Relaxed crystal structures

Ti7MoN8 (P4/mmm), relaxed in r2SCAN:
{"group": "P4/mmm", "cell": {"a": 3.003, "c": 16.969}, "sites": [["Mo", "1a", 0, 0, 0], ["Ti", "2h", 0.5, 0.5, 0.1247], ["Ti", "2g", 0, 0, 0.2524], ["Ti", "2h", 0.5, 0.5, 0.3751], ["Ti", "1b", 0, 0, 0.5], ["N", "1c", 0.5, 0.5, 0], ["N", "2g", 0, 0, 0.1283], ["N", "2h", 0.5, 0.5, 0.25], ["N", "2g", 0, 0, 0.3758], ["N", "1d", 0.5, 0.5, 0.5]]}

Ti7MoN8 (P-43m), relaxed in r2SCAN:
{"group": "P-43m", "cell": {"a": 8.488}, "sites": [["Mo", "4e", 0.1142, 0.1142, 0.1142], ["Ti", "12i", 0.3761, 0.3761, 0.1238], ["Ti", "12i", 0.1269, 0.1269, 0.6193], ["Ti", "4e", 0.6258, 0.6258, 0.6258], ["N", "4e", 0.8652, 0.8652, 0.8652], ["N", "4e", 0.375, 0.375, 0.375], ["N", "12i", 0.1239, 0.1239, 0.3727], ["N", "12i", 0.3757, 0.3757, 0.8745]]}

MnTi3N4 (P4/mmm), relaxed in r2SCAN:
{"group": "P4/mmm", "cell": {"a": 2.978, "c": 8.553}, "sites": [["Mn", "1a", 0, 0, 0], ["Ti", "2h", 0.5, 0.5, 0.2495], ["Ti", "1b", 0, 0, 0.5], ["N", "1c", 0.5, 0.5, 0], ["N", "2g", 0, 0, 0.253], ["N", "1d", 0.5, 0.5, 0.5]]}

Ti7WN8 (P-43m), relaxed in r2SCAN:
{"group": "P-43m", "cell": {"a": 8.49}, "sites": [["W", "4e", 0.1145, 0.1145, 0.1145], ["Ti", "12i", 0.3769, 0.3769, 0.1242], ["Ti", "12i", 0.1277, 0.1277, 0.6187], ["Ti", "4e", 0.6254, 0.6254, 0.6254], ["N", "4e", 0.8648, 0.8648, 0.8648], ["N", "4e", 0.375, 0.375, 0.375], ["N", "12i", 0.1239, 0.1239, 0.3707], ["N", "12i", 0.3758, 0.3758, 0.8745]]}

Ti20Mo4N23 (P4/mmm), relaxed in r2SCAN:
{"group": "P4/mmm", "cell": {"a": 5.99, "c": 12.7}, "sites": [["Mo", "4j", 0.2292, 0.2292, 0], ["Ti", "2g", 0, 0, 0.1619], ["Ti", "4i", 0, 0.5, 0.1636], ["Ti", "2h", 0.5, 0.5, 0.162], ["Ti", "8r", 0.25, 0.25, 0.336], ["Ti", "1b", 0, 0, 0.5], ["Ti", "2e", 0, 0.5, 0.5], ["Ti", "1d", 0.5, 0.5, 0.5], ["N", "2f", 0, 0.5, 0], ["N", "1c", 0.5, 0.5, 0], ["N", "8r", 0.2495, 0.2495, 0.1697], ["N", "2g", 0, 0, 0.332], ["N", "4i", 0, 0.5, 0.3322], ["N", "2h", 0.5, 0.5, 0.3319], ["N", "4k", 0.2498, 0.2498, 0.5]]}

Ti7MoN8 (R-3m), relaxed in r2SCAN:
{"group": "R-3m", "cell": {"a": 2.989, "c": 59.195}, "sites": [["Mo", "3a", 0, 0, 0], ["Ti", "6c", 0, 0, 0.1254], ["Ti", "6c", 0, 0, 0.2493], ["Ti", "6c", 0, 0, 0.3761], ["Ti", "3b", 0, 0, 0.5], ["N", "6c", 0, 0, 0.0632], ["N", "6c", 0, 0, 0.1874], ["N", "6c", 0, 0, 0.3107], ["N", "6c", 0, 0, 0.4381]]}

Ti25W5N29 (P4/m), relaxed in r2SCAN:
{"group": "P4/m", "cell": {"a": 6.71, "c": 12.685}, "sites": [["W", "4j", 0.092, 0.2692, 0], ["W", "1c", 0.5, 0.5, 0], ["Ti", "2g", 0, 0, 0.1625], ["Ti", "8l", 0.3977, 0.2049, 0.1656], ["Ti", "8l", 0.0998, 0.2988, 0.3347], ["Ti", "2h", 0.5, 0.5, 0.3357], ["Ti", "1b", 0, 0, 0.5], ["Ti", "4k", 0.3996, 0.1996, 0.5], ["N", "4j", 0.4125, 0.1939, 0], ["N", "8l", 0.098, 0.3009, 0.1677], ["N", "2h", 0.5, 0.5, 0.1699], ["N", "2g", 0, 0, 0.332], ["N", "8l", 0.4007, 0.1999, 0.3329], ["N", "4k", 0.1, 0.3, 0.5], ["N", "1d", 0.5, 0.5, 0.5]]}

Ti7MoN8 (Amm2), relaxed in r2SCAN:
{"group": "Amm2", "cell": {"a": 8.483, "b": 11.979, "c": 12.032}, "sites": [["Mo", "4d", 0, 0.1134, 0.118], ["Mo", "4c", 0.2504, 0, -0.0001], ["Ti", "4d", 0, 0.1254, 0.3747], ["Ti", "4d", 0, 0.1225, 0.6201], ["Ti", "4d", 0, 0.1267, 0.8638], ["Ti", "4c", 0.2457, 0, 0.2433], ["Ti", "4c", 0.2497, 0, 0.4953], ["Ti", "4c", 0.2502, 0, 0.7452], ["Ti", "8f", 0.2499, 0.2483, -0.0038], ["Ti", "8f", 0.2511, 0.2504, 0.247], ["Ti", "4e", 0.5, 0.125, 0.1212], ["Ti", "4e", 0.5, 0.1259, 0.3705], ["Ti", "4e", 0.5, 0.126, 0.621], ["Ti", "4e", 0.5, 0.1258, 0.8703], ["N", "2a", 0, 0, 0.9806], ["N", "2a", 0, 0, 0.2555], ["N", "2a", 0, 0, 0.4958], ["N", "2a", 0, 0, 0.7443], ["N", "4d", 0, 0.2481, -0.0056], ["N", "4d", 0, 0.247, 0.2439], ["N", "8f", 0.2539, 0.1284, 0.125], ["N", "8f", 0.2502, 0.125, 0.3712], ["N", "8f", 0.25, 0.1252, 0.6204], ["N", "8f", 0.2496, 0.1264, 0.8688], ["N", "2b", 0.5, 0, -0.0041], ["N", "2b", 0.5, 0, 0.2459], ["N", "2b", 0.5, 0, 0.496], ["N", "2b", 0.5, 0, 0.7459], ["N", "4e", 0.5, 0.2493, -0.0041], ["N", "4e", 0.5, 0.2501, 0.246]]}

Ti7MoN8 (Amm2), relaxed in r2SCAN:
{"group": "Amm2", "cell": {"a": 12.726, "b": 8.463, "c": 8.515}, "sites": [["Mo", "2a", 0, 0, 0.238], ["Mo", "4c", 0.176, 0, -0.0423], ["Ti", "2a", 0, 0, 0.7247], ["Ti", "4d", 0, 0.2552, -0.0319], ["Ti", "4c", 0.163, 0, 0.465], ["Ti", "8f", 0.1645, 0.2538, 0.2226], ["Ti", "4c", 0.3354, 0, 0.2208], ["Ti", "4c", 0.3314, 0, 0.7246], ["Ti", "8f", 0.3315, 0.2486, -0.0297], ["Ti", "2b", 0.5, 0, -0.0298], ["Ti", "2b", 0.5, 0, 0.4714], ["Ti", "4e", 0.5, 0.25, 0.2207], ["N", "2a", 0, 0, 0.972], ["N", "2a", 0, 0, 0.4866], ["N", "4d", 0, 0.2547, 0.2203], ["N", "4c", 0.17, 0, 0.2181], ["N", "4c", 0.1664, 0, 0.708], ["N", "8f", 0.166, 0.2546, -0.0292], ["N", "4c", 0.3415, 0, -0.028], ["N", "4c", 0.3338, 0, 0.4703], ["N", "8f", 0.3318, 0.2505, 0.2204], ["N", "2b", 0.5, 0, 0.2221], ["N", "2b", 0.5, 0, 0.7198], ["N", "4e", 0.5, 0.2514, -0.0292]]}

Ti25Mo5N29 (P4/m), relaxed in PBEsol:
{"group": "P4/m", "cell": {"a": 6.655, "c": 12.614}, "sites": [["Mo", "4j", 0.0979, 0.2742, 0], ["Mo", "1c", 0.5, 0.5, 0], ["Ti", "2g", 0, 0, 0.1641], ["Ti", "8l", 0.3973, 0.2028, 0.1634], ["Ti", "8l", 0.1002, 0.2996, 0.3353], ["Ti", "2h", 0.5, 0.5, 0.3359], ["Ti", "1b", 0, 0, 0.5], ["Ti", "4k", 0.3998, 0.1997, 0.5], ["N", "4j", 0.4113, 0.1902, 0], ["N", "8l", 0.0986, 0.3002, 0.169], ["N", "2h", 0.5, 0.5, 0.1704], ["N", "2g", 0, 0, 0.3321], ["N", "8l", 0.4003, 0.1998, 0.3323], ["N", "4k", 0.1, 0.3, 0.5], ["N", "1d", 0.5, 0.5, 0.5]]}

Ti25Mo5N29 (P4), relaxed in r2SCAN:
{"group": "P4", "cell": {"a": 6.7, "c": 12.705}, "sites": [["Mo", "4d", 0.0909, 0.2772, 0], ["Mo", "1a", 0, 0, 0.1573], ["Ti", "1b", 0.5, 0.5, -0.0005], ["Ti", "1a", 0, 0, 0.8355], ["Ti", "4d", 0.3833, 0.1966, 0.1629], ["Ti", "4d", 0.396, 0.2002, 0.8354], ["Ti", "4d", 0.1018, 0.3021, 0.3372], ["Ti", "4d", 0.1001, 0.3, 0.664], ["Ti", "1b", 0.5, 0.5, 0.3321], ["Ti", "1b", 0.5, 0.5, 0.667], ["Ti", "1a", 0, 0, 0.5005], ["Ti", "4d", 0.3997, 0.2006, 0.4999], ["N", "4d", 0.4097, 0.2013, -0.0003], ["N", "4d", 0.1012, 0.3069, 0.1692], ["N", "4d", 0.0995, 0.3001, 0.8304], ["N", "1b", 0.5, 0.5, 0.1659], ["N", "1b", 0.5, 0.5, 0.833], ["N", "1a", 0, 0, 0.3314], ["N", "1a", 0, 0, 0.668], ["N", "4d", 0.3993, 0.1997, 0.3321], ["N", "4d", 0.4003, 0.1999, 0.6675], ["N", "4d", 0.1001, 0.3005, 0.5001], ["N", "1b", 0.5, 0.5, 0.4995]]}

Ti25Mo5N29 (P4/m), relaxed in r2SCAN:
{"group": "P4/m", "cell": {"a": 6.698, "c": 12.707}, "sites": [["Mo", "4j", 0.0895, 0.2772, 0], ["Mo", "1b", 0, 0, 0.5], ["Ti", "1c", 0.5, 0.5, 0], ["Ti", "2g", 0, 0, 0.1599], ["Ti", "8l", 0.3933, 0.1985, 0.1638], ["Ti", "8l", 0.1001, 0.2995, 0.3359], ["Ti", "2h", 0.5, 0.5, 0.3337], ["Ti", "4k", 0.3916, 0.1988, 0.5], ["N", "4j", 0.4084, 0.2024, 0], ["N", "8l", 0.1002, 0.3009, 0.1698], ["N", "2h", 0.5, 0.5, 0.1669], ["N", "2g", 0, 0, 0.3277], ["N", "8l", 0.3997, 0.1995, 0.3325], ["N", "4k", 0.1025, 0.3089, 0.5], ["N", "1d", 0.5, 0.5, 0.5]]}
